Relaxed surfaces of TiCrC2 (R-3m)

Miller indices refer to the conventional cell with roughly a = 2.9 Å, c = 14.4 Å. A slab's termination, or an adsorbate's site, needn't be the most stable one. Unless it was free, the lattice is the bulk crystal's, which may come from another functional.

A (10-14) slab (14 C, 7 Cr and 7 Ti atoms), relaxed in PBEsol:
28
Lattice="2.9294 0 0 0 5.879 0 0 0 27.2235" pbc="T T F"
C 0 3.035 7.334
Ti 1.465 1.477 7.416
C 0 5.817 7.354
Cr 1.465 4.439 7.587
C 1.465 4.456 9.421
Cr 0 0.053 9.509
C 1.465 1.416 9.456
Ti 0 2.894 9.508
C 0 0.036 11.5
Cr 1.465 1.444 11.485
Ti 1.465 4.397 11.549
C 0 2.878 11.589
Ti 0 0 13.612
C 1.465 1.523 13.56
Cr 0 2.939 13.612
C 1.465 4.356 13.663
C 0 3.001 15.634
Ti 1.465 1.482 15.675
Cr 1.465 4.435 15.738
C 0 5.843 15.723
Ti 0 2.984 17.716
Cr 0 5.826 17.715
C 1.465 1.423 17.802
C 1.465 4.463 17.767
Cr 1.465 1.44 19.637
Ti 1.465 4.402 19.807
C 0 0.062 19.87
C 0 2.844 19.89
